Relaxed point defects in In2GeCdN4 (I-4)

Each is one defect in a periodic cell, named by the atoms that it adds and removes. Nearby atoms may have rearranged, and its site needn't be the most stable one. Unless it was free, the lattice is the bulk crystal's, which may come from another functional.

One N vacancy (Cd8Ge8In16N31, charge +3), relaxed in r2SCAN:
63
Lattice="-9.6695 0 0 0 -9.6695 0 -4.8347 -4.8347 9.7993" pbc="T T T"
Ge -2.394 -7.264 0.024
In -9.619 -4.864 0.029
In -4.841 -4.832 0.019
Ge -7.236 -2.412 0
Ge -2.416 -2.42 0.029
N -8.383 -8.296 1.078
N -3.553 -8.296 1.085
N -6.129 -6.207 1.086
N -1.278 -6.201 1.1
N -8.353 -3.475 1.086
N -3.551 -3.461 1.094
N -6.104 -1.373 1.082
N -1.283 -1.361 1.098
Cd -7.245 -9.664 2.403
Cd -2.482 -9.695 2.407
In -9.65 -7.257 2.424
In -4.819 -7.234 2.42
Cd -7.228 -4.826 2.439
Cd -2.42 -4.836 2.443
In -9.683 -2.478 2.398
In -4.84 -2.419 2.448
N -8.625 -10.802 3.781
N -3.807 -10.794 3.831
N -10.739 -8.51 3.802
N -5.904 -8.538 3.805
N -8.634 -5.99 3.829
N -3.8 -5.955 3.809
N -10.704 -3.711 3.819
N -5.884 -3.692 3.821
Ge -9.944 -9.901 4.643
In -7.034 -7.014 4.73
Ge -4.845 -9.651 4.904
In -2.465 -7.24 4.912
Ge -9.67 -4.84 4.918
Ge -4.805 -4.797 4.898
In -2.459 -2.469 4.877
In -7.282 -2.449 4.898
N -10.811 -10.727 6.003
N -6.05 -10.672 5.963
N -3.721 -8.626 5.992
N -10.797 -5.916 5.987
N -5.908 -5.821 6.036
N -8.541 -3.806 5.995
N -3.694 -3.778 6.013
Cd -4.841 -12.087 7.344
Cd -9.659 -12.111 7.358
In -12.116 -9.66 7.358
Cd -4.808 -7.236 7.367
In -12.089 -4.831 7.368
In -7.24 -4.81 7.367
In -7.068 -9.791 7.546
Cd -9.747 -7.128 7.465
N -11.033 -13.216 8.705
N -6.197 -13.206 8.717
N -13.128 -10.969 8.693
N -8.316 -10.973 8.734
N -11.032 -8.398 8.695
N -6.162 -8.358 8.749
N -13.117 -6.124 8.721
N -8.266 -6.132 8.702
In -9.671 -14.495 9.797
Ge -12.082 -12.093 9.792
In -14.494 -4.836 9.793

One N vacancy (Cd8Ge8In16N31, charge +1), loosely relaxed in r2SCAN:
63
Lattice="-9.6695 0 0 0 -9.6695 0 -4.8347 -4.8347 9.7993" pbc="T T T"
In -4.825 -4.828 0.001
Ge -2.412 -2.411 0.013
N -8.379 -8.293 1.086
N -3.574 -8.275 1.067
N -6.121 -6.197 1.08
N -1.281 -6.205 1.099
N -8.349 -3.472 1.073
N -3.546 -3.452 1.099
N -6.109 -1.372 1.087
N -1.279 -1.358 1.101
Cd -7.238 -9.662 2.427
Cd -2.477 -9.671 2.407
In -9.653 -7.249 2.441
Cd -2.418 -4.834 2.447
In -9.663 -2.45 2.418
In -4.854 -7.242 2.453
Cd -7.242 -4.843 2.462
In -4.841 -2.421 2.454
N -8.617 -10.799 3.811
N -3.804 -10.792 3.827
N -10.737 -8.539 3.803
N -5.912 -8.528 3.835
N -8.607 -6.001 3.843
N -3.792 -5.963 3.814
N -10.695 -3.714 3.819
N -5.882 -3.695 3.829
Ge -9.818 -9.794 4.785
In -7.251 -12.096 4.929
Ge -4.85 -9.659 4.916
In -2.438 -7.242 4.917
Ge -9.657 -4.852 4.917
Ge -4.832 -4.833 4.906
In -2.451 -2.46 4.887
In -7.231 -7.236 4.964
N -10.824 -10.741 6.003
N -6.025 -10.659 6.006
N -3.708 -8.623 5.994
N -10.751 -5.937 6.015
N -5.946 -5.862 6.021
N -8.538 -3.796 5.998
N -3.706 -3.8 6.015
Cd -9.514 -7.364 7.248
Cd -4.861 -12.061 7.347
In -7.311 -9.537 7.314
Cd -9.649 -12.093 7.37
In -12.102 -9.656 7.364
Cd -4.82 -7.246 7.372
In -12.061 -4.857 7.353
In -7.245 -4.822 7.368
N -11.04 -13.215 8.703
N -6.205 -13.208 8.72
N -13.13 -10.958 8.703
N -8.28 -10.917 8.681
N -10.986 -8.362 8.657
N -6.196 -8.369 8.732
N -13.114 -6.121 8.717
N -8.298 -6.139 8.695
In -14.492 -14.498 9.79
Ge -12.082 -12.085 9.793
Ge -7.248 -12.061 9.788
In -4.835 -9.679 9.789
Ge -12.053 -7.252 9.781
In -9.671 -4.843 9.774

One N vacancy (Cd8Ge8In16N31, charge +2, atomic moments summing to 0.6 μB), loosely relaxed in r2SCAN:
63
Lattice="-9.6695 0 0 0 -9.6695 0 -4.8347 -4.8347 9.7993" pbc="T T T"
Ge -2.404 -7.237 0.001
In -9.647 -4.856 0.002
In -4.832 -4.83 0.009
Ge -2.409 -2.414 0.027
N -8.379 -8.292 1.083
N -3.569 -8.276 1.072
N -6.125 -6.199 1.081
N -1.278 -6.201 1.099
N -8.347 -3.478 1.077
N -3.547 -3.456 1.098
N -6.105 -1.372 1.085
N -1.279 -1.357 1.105
Cd -7.239 -9.662 2.415
Cd -2.485 -9.678 2.402
In -9.65 -7.25 2.433
In -4.846 -7.237 2.444
Cd -2.42 -4.836 2.444
In -9.672 -2.47 2.406
Cd -7.236 -4.845 2.46
In -4.841 -2.421 2.451
N -8.62 -10.806 3.791
N -3.801 -10.795 3.827
N -10.741 -8.526 3.797
N -5.908 -8.535 3.823
N -8.62 -5.998 3.842
N -3.796 -5.959 3.811
N -10.699 -3.715 3.819
N -5.885 -3.693 3.825
Ge -9.887 -9.857 4.704
Ge -4.844 -9.656 4.908
In -7.159 -7.162 4.893
In -2.452 -7.24 4.913
Ge -9.662 -4.847 4.92
Ge -4.826 -4.822 4.901
In -2.457 -2.47 4.882
In -7.266 -2.438 4.917
N -10.82 -10.737 6.001
N -6.035 -10.664 5.986
N -3.713 -8.625 5.992
N -10.771 -5.932 6.004
N -5.93 -5.845 6.031
N -8.541 -3.8 5.999
N -3.705 -3.793 6.015
Cd -4.858 -12.068 7.346
Cd -9.595 -7.27 7.337
Cd -9.651 -12.099 7.368
In -12.106 -9.655 7.362
In -7.224 -9.616 7.401
Cd -4.809 -7.238 7.371
In -12.071 -4.847 7.362
In -7.24 -4.813 7.37
N -11.037 -13.214 8.703
N -6.199 -13.206 8.721
N -13.129 -10.963 8.694
N -8.291 -10.933 8.7
N -11.002 -8.374 8.672
N -6.175 -8.359 8.745
N -13.115 -6.12 8.722
N -8.277 -6.133 8.704
In -14.492 -14.5 9.795
Ge -12.082 -12.087 9.791
Ge -12.057 -7.249 9.788
In -9.671 -4.834 9.781

One Cd vacancy (Cd7Ge8In16N32, charge -2), relaxed in r2SCAN:
63
Lattice="-9.6695 0 0 0 -9.6695 0 -4.8347 -4.8347 9.7993" pbc="T T T"
N -8.384 -8.285 1.073
N -3.573 -8.306 1.067
N -6.1 -6.197 1.07
N -1.29 -6.216 1.073
N -8.402 -3.472 1.095
N -3.528 -3.457 1.112
N -6.144 -1.376 1.115
N -1.268 -1.36 1.095
Cd -2.436 -9.671 2.435
In -9.671 -7.251 2.445
In -4.834 -7.251 2.446
Cd -7.237 -4.833 2.436
In -9.67 -2.416 2.448
Cd -7.254 -9.652 2.455
Cd -2.416 -4.847 2.454
In -4.835 -2.417 2.452
N -8.614 -10.816 3.799
N -3.801 -10.799 3.823
N -10.712 -8.564 3.78
N -5.886 -8.52 3.821
N -3.78 -5.985 3.822
N -8.627 -5.944 3.782
N -10.723 -3.689 3.8
N -5.869 -3.709 3.821
In -7.241 -12.077 4.912
Ge -9.65 -9.667 4.904
Ge -4.838 -9.652 4.912
In -12.011 -7.25 4.938
In -7.326 -7.258 4.938
Ge -4.83 -4.856 4.911
Ge -9.686 -4.841 4.904
In -2.429 -2.43 4.914
N -10.809 -10.722 5.974
N -5.974 -10.685 6.01
N -8.577 -8.619 5.967
N -3.684 -8.618 5.986
N -10.769 -5.881 5.966
N -5.985 -5.888 5.984
N -8.532 -3.781 5.975
N -3.701 -3.817 6.013
Cd -9.67 -12.087 7.346
Cd -4.836 -12.084 7.344
In -7.324 -9.591 7.338
Cd -4.834 -7.252 7.344
In -12.019 -4.911 7.339
In -12.012 -9.6 7.357
In -7.325 -4.903 7.354
N -11.035 -13.237 8.708
N -6.233 -13.219 8.682
N -13.105 -10.955 8.682
N -8.306 -10.938 8.706
N -6.199 -8.386 8.719
N -11.04 -8.343 8.722
N -8.297 -6.16 8.72
N -13.141 -6.118 8.719
In -9.672 -9.592 9.747
In -9.667 -4.915 9.746
Ge -12.067 -12.086 9.784
Ge -7.271 -12.09 9.783
In -4.824 -9.681 9.774
Ge -12.083 -7.272 9.793
Ge -7.254 -7.233 9.792
In -4.844 -4.824 9.775

One Cd vacancy (Cd7Ge8In16N32, charge -1, atomic moments summing to 0.7 μB), loosely relaxed in r2SCAN:
63
Lattice="-9.6695 0 0 0 -9.6695 0 -4.8347 -4.8347 9.7993" pbc="T T T"
Ge -7.26 -2.403 0.014
Ge -2.409 -2.43 0.012
N -8.387 -8.28 1.062
N -3.567 -8.303 1.076
N -6.105 -6.199 1.079
N -1.287 -6.22 1.063
N -8.398 -3.471 1.08
N -3.535 -3.464 1.114
N -6.136 -1.368 1.117
N -1.272 -1.363 1.08
Cd -2.428 -9.672 2.443
In -9.671 -7.251 2.443
Cd -7.244 -4.831 2.445
Cd -7.26 -9.641 2.459
In -4.833 -7.251 2.461
Cd -2.41 -4.857 2.458
In -9.669 -2.417 2.451
In -4.835 -2.418 2.462
N -8.616 -10.81 3.793
N -3.795 -10.8 3.821
N -10.711 -8.56 3.778
N -5.884 -8.524 3.822
N -3.782 -5.979 3.824
N -8.627 -5.948 3.78
N -10.719 -3.697 3.793
N -5.875 -3.708 3.819
In -7.242 -12.072 4.907
Ge -9.649 -9.66 4.898
Ge -4.833 -9.655 4.911
In -7.327 -7.266 4.931
In -12.01 -7.242 4.93
Ge -4.835 -4.852 4.91
Ge -9.687 -4.85 4.902
In -2.425 -2.437 4.906
N -10.802 -10.725 5.964
N -5.967 -10.69 6.009
N -8.587 -8.612 5.979
N -3.683 -8.609 5.982
N -10.764 -5.888 5.978
N -5.988 -5.894 5.981
N -8.538 -3.78 5.965
N -3.707 -3.81 6.011
Cd -9.67 -12.088 7.333
Cd -4.836 -12.084 7.345
In -12.015 -9.613 7.317
In -7.323 -9.605 7.325
Cd -4.835 -7.251 7.337
In -12.02 -4.895 7.325
In -7.325 -4.893 7.319
N -11.043 -13.221 8.699
N -6.238 -13.244 8.68
N -8.297 -10.954 8.697
N -13.098 -10.928 8.681
N -6.211 -8.385 8.706
N -13.129 -6.12 8.705
N -11.057 -8.398 8.777
N -8.286 -6.11 8.773
Ge -12.068 -12.078 9.785
Ge -7.269 -12.097 9.782
In -4.838 -9.676 9.77
In -9.639 -9.648 9.786
In -9.698 -4.86 9.782
In -4.832 -4.829 9.772

One Ge vacancy (Cd8Ge7In16N32, charge -4), relaxed in r2SCAN:
63
Lattice="-9.6695 0 0 0 -9.6695 0 -4.8347 -4.8347 9.7993" pbc="T T T"
In -9.665 -9.674 0.042
Ge -7.257 -7.25 0.011
In -0.004 -4.835 0
Ge -2.412 -2.424 0.01
N -8.382 -3.483 1.048
N -6.106 -1.378 1.046
N -8.386 -8.277 1.104
N -3.56 -8.292 1.054
N -6.104 -6.2 1.082
N -1.286 -6.193 1.058
N -3.566 -3.472 1.082
N -1.282 -1.397 1.103
In -4.801 -7.249 2.445
Cd -2.419 -4.857 2.443
Cd -7.247 -4.81 2.44
In -4.87 -2.421 2.443
Cd -7.273 -9.673 2.481
Cd -2.394 -9.672 2.477
In -9.7 -7.26 2.491
In -9.625 -2.412 2.487
N -8.486 -10.912 3.701
N -10.858 -8.425 3.702
N -3.823 -10.817 3.789
N -5.841 -8.528 3.789
N -3.798 -5.954 3.812
N -8.604 -5.931 3.796
N -10.727 -3.74 3.793
N -5.857 -3.728 3.807
In -12.073 -12.072 4.907
Ge -4.834 -9.676 4.9
In -12.065 -7.271 4.885
In -7.258 -7.267 4.909
Ge -9.665 -4.834 4.904
Ge -4.828 -4.839 4.899
In -7.269 -2.401 4.864
N -5.942 -10.736 5.999
N -3.737 -8.609 6.002
N -5.948 -5.863 5.984
N -10.816 -5.845 6.006
N -8.519 -3.813 6.003
N -3.718 -3.803 5.983
N -10.942 -10.862 6.097
N -8.407 -8.462 6.097
Cd -9.668 -12.05 7.302
Cd -4.812 -12.09 7.348
In -12.092 -9.712 7.315
In -7.259 -9.629 7.306
Cd -9.667 -7.272 7.313
In -7.249 -4.867 7.348
In -12.089 -4.798 7.349
Cd -4.859 -7.249 7.351
N -11.046 -13.222 8.739
N -6.197 -13.234 8.712
N -8.269 -10.958 8.692
N -11.064 -8.386 8.687
N -6.19 -8.382 8.746
N -13.135 -6.11 8.709
N -8.288 -6.105 8.748
N -13.157 -10.961 8.751
In -9.669 -9.671 9.745
Ge -7.243 -12.087 9.791
Ge -12.088 -7.262 9.788
In -9.672 -4.83 9.792

One Ge vacancy (Cd8Ge7In16N32, charge -3, atomic moments summing to 0.7 μB), relaxed in r2SCAN:
63
Lattice="-9.6695 0 0 0 -9.6695 0 -4.8347 -4.8347 9.7993" pbc="T T T"
In -9.67 -9.678 0.034
Ge -7.262 -7.254 0.008
In -9.673 -4.831 0.015
Ge -2.417 -2.43 0.004
N -6.101 -1.387 1.043
N -8.392 -8.283 1.097
N -3.552 -8.314 1.056
N -6.109 -6.207 1.084
N -1.296 -6.194 1.055
N -8.4 -3.461 1.062
N -3.566 -3.477 1.074
N -1.291 -1.399 1.095
In -4.794 -7.255 2.431
Cd -7.255 -4.806 2.423
Cd -2.418 -4.849 2.446
In -4.858 -2.423 2.442
Cd -7.273 -9.685 2.452
Cd -2.372 -9.667 2.496
In -9.717 -7.274 2.475
In -9.628 -2.374 2.508
N -8.485 -10.869 3.739
N -10.813 -8.448 3.742
N -3.821 -10.811 3.79
N -5.852 -8.532 3.778
N -3.801 -5.959 3.803
N -8.615 -5.94 3.781
N -10.722 -3.73 3.791
N -5.862 -3.733 3.796
In -7.22 -7.222 4.828
In -12.064 -12.06 4.905
Ge -4.836 -9.671 4.894
In -2.403 -7.279 4.865
Ge -9.669 -4.837 4.895
Ge -4.829 -4.84 4.887
In -7.267 -2.419 4.852
N -5.946 -10.74 5.986
N -3.74 -8.611 5.996
N -5.957 -5.875 5.976
N -10.826 -5.847 5.99
N -8.52 -3.822 5.991
N -3.723 -3.803 5.974
N -10.928 -10.853 6.112
N -8.292 -8.328 6.246
Cd -9.669 -12.076 7.301
Cd -4.804 -12.097 7.346
In -12.109 -9.716 7.319
Cd -4.845 -7.245 7.346
In -7.248 -4.86 7.342
In -12.095 -4.793 7.343
In -7.207 -9.711 7.358
Cd -9.756 -7.223 7.363
N -11.049 -13.228 8.738
N -6.2 -13.237 8.705
N -8.287 -10.975 8.699
N -11.078 -8.401 8.698
N -6.195 -8.384 8.726
N -13.136 -6.109 8.704
N -8.294 -6.127 8.716
N -13.168 -10.961 8.756
Ge -7.245 -12.099 9.794
In -9.677 -9.678 9.756
Ge -12.098 -7.258 9.791
In -9.67 -4.837 9.788

One In vacancy (Cd8Ge8In15N32, charge -3), loosely relaxed in r2SCAN:
63
Lattice="-9.6695 0 0 0 -9.6695 0 -4.8347 -4.8347 9.7993" pbc="T T T"
Ge -7.235 -7.232 0.042
In -0.001 -4.84 0
Ge -2.433 -2.442 0.043
N -3.579 -8.271 1.08
N -8.29 -8.209 1.137
N -6.081 -6.158 1.107
N -1.323 -6.188 1.084
N -8.354 -3.484 1.081
N -3.594 -3.509 1.106
N -1.387 -1.453 1.137
N -6.099 -1.4 1.079
Cd -7.303 -9.675 2.359
Cd -2.373 -9.661 2.363
In -9.671 -7.303 2.366
In -9.672 -2.364 2.363
In -4.846 -7.25 2.454
Cd -7.269 -4.848 2.463
Cd -2.406 -4.82 2.463
In -4.828 -2.418 2.454
N -8.616 -10.812 3.805
N -3.784 -10.785 3.803
N -5.889 -8.557 3.801
N -10.724 -8.53 3.806
N -8.658 -5.984 3.803
N -3.793 -5.965 3.823
N -10.683 -3.688 3.801
N -5.88 -3.707 3.823
Ge -9.669 -9.672 4.876
Ge -4.835 -9.671 4.898
In -7.262 -7.253 4.873
In -12.087 -7.244 4.917
Ge -9.671 -4.837 4.899
Ge -4.835 -4.837 4.921
In -7.256 -2.429 4.918
In -2.409 -2.42 4.872
N -10.801 -10.713 5.97
N -5.953 -10.724 5.99
N -8.539 -8.629 5.972
N -3.721 -8.617 5.991
N -5.979 -5.89 5.986
N -10.824 -5.847 5.993
N -8.519 -3.825 5.995
N -3.691 -3.782 5.987
Cd -9.655 -12.101 7.327
In -12.086 -9.66 7.34
In -7.254 -9.684 7.341
Cd -9.686 -7.24 7.327
Cd -4.827 -12.133 7.426
Cd -4.845 -7.207 7.43
In -12.141 -4.835 7.433
In -7.201 -4.839 7.431
N -6.293 -13.117 8.648
N -11.02 -13.183 8.712
N -13.103 -10.934 8.712
N -8.344 -10.921 8.688
N -10.996 -8.425 8.688
N -6.236 -8.412 8.715
N -13.048 -6.224 8.653
N -8.318 -6.162 8.71
Ge -7.272 -12.077 9.755
In -9.669 -9.671 9.793
Ge -12.068 -7.271 9.753
In -9.67 -4.839 9.787

One In vacancy (Cd8Ge8In15N32, charge -2, atomic moments summing to 0.7 μB), loosely relaxed in r2SCAN:
63
Lattice="-9.6695 0 0 0 -9.6695 0 -4.8347 -4.8347 9.7993" pbc="T T T"
Ge -7.23 -7.229 0.024
In -0.002 -4.84 -0.001
Ge -7.219 -2.451 0
Ge -2.434 -2.442 0.027
N -3.578 -8.272 1.084
N -8.278 -8.207 1.146
N -6.091 -6.163 1.1
N -1.321 -6.186 1.086
N -8.362 -3.486 1.093
N -3.592 -3.497 1.097
N -1.384 -1.456 1.137
N -6.099 -1.391 1.092
Cd -7.296 -9.676 2.385
Cd -2.374 -9.658 2.369
In -9.684 -7.303 2.372
In -9.672 -2.371 2.381
In -4.847 -7.248 2.456
Cd -7.27 -4.853 2.472
Cd -2.413 -4.816 2.461
In -4.823 -2.417 2.462
N -8.618 -10.812 3.81
N -3.777 -10.778 3.803
N -5.888 -8.551 3.804
N -10.723 -8.536 3.805
N -8.665 -5.994 3.801
N -3.793 -5.964 3.821
N -10.691 -3.692 3.803
N -5.878 -3.708 3.82
Ge -9.67 -9.673 4.88
Ge -4.836 -9.669 4.899
In -7.265 -7.253 4.877
In -12.086 -7.247 4.905
Ge -9.674 -4.839 4.898
Ge -4.835 -4.837 4.916
In -7.255 -2.431 4.914
In -2.409 -2.417 4.873
N -10.802 -10.713 5.975
N -5.954 -10.725 5.989
N -8.54 -8.63 5.975
N -3.718 -8.613 5.995
N -10.823 -5.857 5.996
N -5.979 -5.888 5.986
N -8.52 -3.825 5.991
N -3.694 -3.782 5.986
Cd -9.656 -12.102 7.323
In -12.087 -9.666 7.338
In -7.253 -9.682 7.338
Cd -9.677 -7.243 7.327
Cd -4.823 -12.123 7.41
Cd -4.857 -7.218 7.406
In -12.124 -4.817 7.409
In -7.211 -4.845 7.418
N -6.31 -13.095 8.634
N -13.012 -6.262 8.623
N -11.021 -13.191 8.711
N -13.108 -10.936 8.711
N -8.344 -10.923 8.688
N -11.01 -8.409 8.689
N -6.23 -8.408 8.711
N -8.317 -6.155 8.71
Ge -7.282 -12.066 9.773
In -9.671 -9.669 9.794
In -9.666 -4.838 9.792

One interstitial N atom (Cd8Ge8In16N33, charge +1, atomic moments summing to 1.4 μB), loosely relaxed in r2SCAN:
65
Lattice="-9.6695 0 0 0 -9.6695 0 -4.8347 -4.8347 9.7993" pbc="T T T"
N -6.003 -1.231 1.042
N -8.411 -8.269 1.074
N -3.582 -8.295 1.091
N -1.379 -6.26 1.106
N -6.138 -6.2 1.066
N -3.565 -3.45 1.074
N -1.306 -1.364 1.055
N -7.895 -3.146 1.318
N -8.945 -3.898 1.354
Cd -7.286 -9.674 2.416
Cd -2.468 -9.655 2.441
In -4.861 -7.27 2.446
In -9.7 -7.241 2.447
Cd -2.457 -4.834 2.445
In -4.848 -2.394 2.429
Cd -7.157 -5.021 2.615
In -9.936 -2.327 2.609
N -8.668 -10.788 3.793
N -3.822 -10.789 3.81
N -10.753 -8.537 3.789
N -5.924 -8.545 3.795
N -3.825 -5.969 3.798
N -5.876 -3.685 3.806
N -8.683 -5.995 3.855
N -10.838 -3.719 3.897
Ge -9.716 -9.653 4.888
Ge -4.87 -9.658 4.89
In -7.277 -7.279 4.913
In -2.45 -7.249 4.883
Ge -9.715 -4.834 4.92
Ge -4.852 -4.839 4.894
In -7.285 -2.416 4.862
In -2.511 -12.063 4.961
N -10.844 -10.689 5.98
N -6.008 -10.71 5.964
N -8.58 -8.632 5.97
N -3.738 -8.613 5.979
N -10.846 -5.885 5.995
N -5.987 -5.887 5.967
N -8.563 -3.78 5.971
N -3.761 -3.796 6.006
Cd -9.695 -12.059 7.309
Cd -4.895 -12.092 7.315
In -7.321 -9.687 7.305
In -12.113 -9.631 7.34
Cd -9.655 -7.227 7.302
Cd -4.849 -7.244 7.342
In -12.106 -4.799 7.325
In -7.252 -4.822 7.311
N -11.066 -13.184 8.676
N -6.236 -13.218 8.705
N -13.149 -10.953 8.67
N -8.325 -10.963 8.702
N -11.022 -8.362 8.685
N -6.256 -8.385 8.66
N -13.139 -6.098 8.702
N -8.289 -6.114 8.666
In -5.066 -9.886 9.61
In -9.615 -14.424 9.714
Ge -11.879 -7.049 9.674
In -4.852 -14.482 9.798
Ge -12.108 -12.077 9.781
Ge -7.308 -12.116 9.794
In -9.676 -9.667 9.795
Ge -7.278 -7.251 9.772

One interstitial N atom (Cd8Ge8In16N33, charge +3), loosely relaxed in r2SCAN:
65
Lattice="-9.6695 0 0 0 -9.6695 0 -4.8347 -4.8347 9.7993" pbc="T T T"
Ge -7.251 -7.31 0.002
Ge -2.384 -7.247 0.003
In -9.577 -4.858 0.008
N -8.37 -8.309 1.1
N -3.51 -8.277 1.09
N -6.161 -6.287 1.134
N -1.233 -6.196 1.073
N -8.331 -3.464 1.086
N -6.062 -1.367 1.054
N -1.159 -1.295 1.071
N -4.09 -3.674 1.241
N -2.962 -3.489 1.162
Cd -2.382 -9.653 2.439
In -9.595 -2.417 2.446
Cd -7.26 -9.629 2.459
In -9.616 -7.275 2.471
In -4.807 -7.27 2.468
Cd -7.229 -4.846 2.463
Cd -2.171 -5.115 2.719
In -5.147 -2.175 2.738
N -8.592 -10.795 3.811
N -3.745 -10.763 3.828
N -10.687 -8.551 3.805
N -5.86 -8.548 3.811
N -8.594 -5.968 3.815
N -3.787 -5.998 3.848
N -10.651 -3.677 3.82
N -5.921 -3.727 3.878
Ge -9.639 -9.667 4.9
Ge -4.821 -9.642 4.925
In -12.038 -7.291 4.928
In -7.22 -7.248 4.902
Ge -9.623 -4.851 4.913
Ge -4.799 -4.831 4.927
In -12.054 -2.419 4.893
In -7.293 -12.064 4.977
N -10.772 -10.716 5.978
N -5.942 -10.707 5.996
N -8.508 -8.619 5.981
N -3.676 -8.626 5.988
N -10.766 -5.887 5.983
N -5.939 -5.875 5.996
N -8.532 -3.789 6.005
N -3.66 -3.784 5.984
Cd -9.671 -12.113 7.316
Cd -4.793 -12.073 7.325
In -12.096 -9.697 7.301
In -7.234 -9.654 7.33
Cd -9.625 -7.258 7.333
Cd -4.72 -7.205 7.277
In -12.034 -4.832 7.332
In -7.199 -4.772 7.307
N -11 -13.232 8.718
N -6.179 -13.189 8.699
N -13.077 -10.977 8.707
N -8.257 -10.941 8.701
N -11.019 -8.386 8.675
N -6.098 -8.397 8.67
N -13.075 -6.119 8.704
N -8.226 -6.116 8.692
In -9.94 -9.993 9.532
Ge -6.85 -6.98 9.514
In -14.409 -14.427 9.737
In -9.603 -14.479 9.798
Ge -12.056 -7.266 9.787

One interstitial N atom (Cd8Ge8In16N33, charge -1), loosely relaxed in r2SCAN:
65
Lattice="-9.6695 0 0 0 -9.6695 0 -4.8347 -4.8347 9.7993" pbc="T T T"
In -0.007 -0.014 0.006
N -5.963 -1.175 0.997
N -8.407 -8.28 1.071
N -3.558 -8.281 1.095
N -6.137 -6.207 1.059
N -1.356 -6.24 1.089
N -3.574 -3.454 1.068
N -1.31 -1.385 1.065
N -8.879 -3.942 1.435
N -7.884 -2.93 1.445
Cd -7.305 -9.727 2.405
Cd -2.457 -9.677 2.437
In -4.872 -7.271 2.44
In -9.69 -7.227 2.44
Cd -2.434 -4.822 2.438
In -4.904 -2.397 2.394
Cd -7.228 -4.979 2.556
In -9.856 -2.412 2.557
N -8.708 -10.782 3.817
N -3.842 -10.804 3.79
N -5.936 -8.556 3.786
N -10.761 -8.531 3.787
N -3.818 -5.975 3.788
N -5.876 -3.715 3.792
N -8.69 -6.022 3.894
N -10.848 -3.716 3.932
In -7.297 -2.425 4.812
Ge -4.879 -9.67 4.877
Ge -9.73 -9.649 4.9
In -7.283 -7.29 4.918
In -2.453 -7.25 4.885
Ge -9.725 -4.846 4.928
Ge -4.849 -4.845 4.882
In -2.521 -12.06 4.951
N -6.018 -10.728 5.944
N -10.869 -10.683 5.988
N -8.585 -8.639 5.991
N -3.748 -8.623 5.968
N -10.851 -5.897 6.012
N -5.978 -5.896 5.958
N -8.556 -3.786 5.966
N -3.774 -3.797 5.999
Cd -9.691 -12.054 7.288
Cd -4.907 -12.09 7.325
In -7.302 -9.698 7.312
Cd -9.664 -7.239 7.326
Cd -4.847 -7.248 7.346
In -12.112 -4.796 7.324
In -7.238 -4.824 7.301
In -12.126 -9.628 7.352
N -13.157 -10.976 8.648
N -6.264 -8.386 8.649
N -11.06 -13.171 8.66
N -6.231 -13.233 8.714
N -8.326 -10.971 8.697
N -11.045 -8.356 8.691
N -13.131 -6.092 8.672
N -8.276 -6.111 8.653
In -9.589 -14.395 9.687
In -4.966 -9.775 9.693
Ge -11.932 -7.072 9.745
Ge -12.114 -12.076 9.771
Ge -7.283 -12.098 9.793
In -9.689 -9.665 9.782
Ge -7.276 -7.255 9.77

One interstitial N atom (Cd8Ge8In16N33, charge +2, atomic moments summing to 0.7 μB), loosely relaxed in r2SCAN:
65
Lattice="-9.6695 0 0 0 -9.6695 0 -4.8347 -4.8347 9.7993" pbc="T T T"
In -4.774 -9.667 0.003
Ge -2.387 -7.252 0.01
N -8.361 -8.297 1.094
N -3.515 -8.292 1.092
N -6.144 -6.264 1.112
N -1.242 -6.195 1.077
N -8.334 -3.471 1.083
N -6.074 -1.38 1.071
N -1.13 -1.286 1.058
N -4.111 -3.658 1.214
N -2.958 -3.338 1.213
Cd -2.375 -9.671 2.434
In -9.593 -2.412 2.446
Cd -7.259 -9.631 2.457
In -9.623 -7.267 2.462
In -4.81 -7.263 2.455
Cd -7.225 -4.848 2.462
Cd -2.217 -5.048 2.67
In -5.116 -2.255 2.704
N -8.584 -10.796 3.819
N -3.76 -10.785 3.812
N -10.68 -8.553 3.802
N -5.861 -8.541 3.807
N -8.587 -5.973 3.816
N -3.791 -5.986 3.835
N -10.636 -3.687 3.823
N -5.938 -3.728 3.905
Ge -9.634 -9.668 4.904
Ge -4.823 -9.655 4.909
In -12.041 -7.285 4.907
In -7.219 -7.249 4.91
Ge -9.618 -4.85 4.913
Ge -4.806 -4.835 4.932
In -12.045 -2.422 4.881
In -7.29 -12.07 4.984
N -10.767 -10.722 5.978
N -5.946 -10.7 6
N -8.509 -8.62 5.992
N -3.671 -8.634 5.96
N -10.766 -5.893 5.976
N -5.933 -5.883 6.006
N -8.524 -3.804 6.021
N -3.656 -3.784 5.979
Cd -9.661 -12.111 7.328
Cd -4.797 -12.079 7.317
In -12.101 -9.702 7.292
In -7.227 -9.649 7.348
Cd -9.627 -7.253 7.338
Cd -4.718 -7.221 7.286
In -12.028 -4.833 7.327
In -7.203 -4.806 7.337
N -11.05 -8.384 8.648
N -10.997 -13.236 8.718
N -6.181 -13.185 8.696
N -13.081 -10.984 8.696
N -8.268 -10.935 8.719
N -6.074 -8.391 8.656
N -13.069 -6.108 8.702
N -8.223 -6.137 8.711
In -9.907 -9.912 9.56
Ge -6.904 -7.068 9.595
In -14.413 -14.429 9.741
Ge -12.074 -12.132 9.795
In -14.42 -9.695 9.797
Ge -12.063 -7.267 9.781
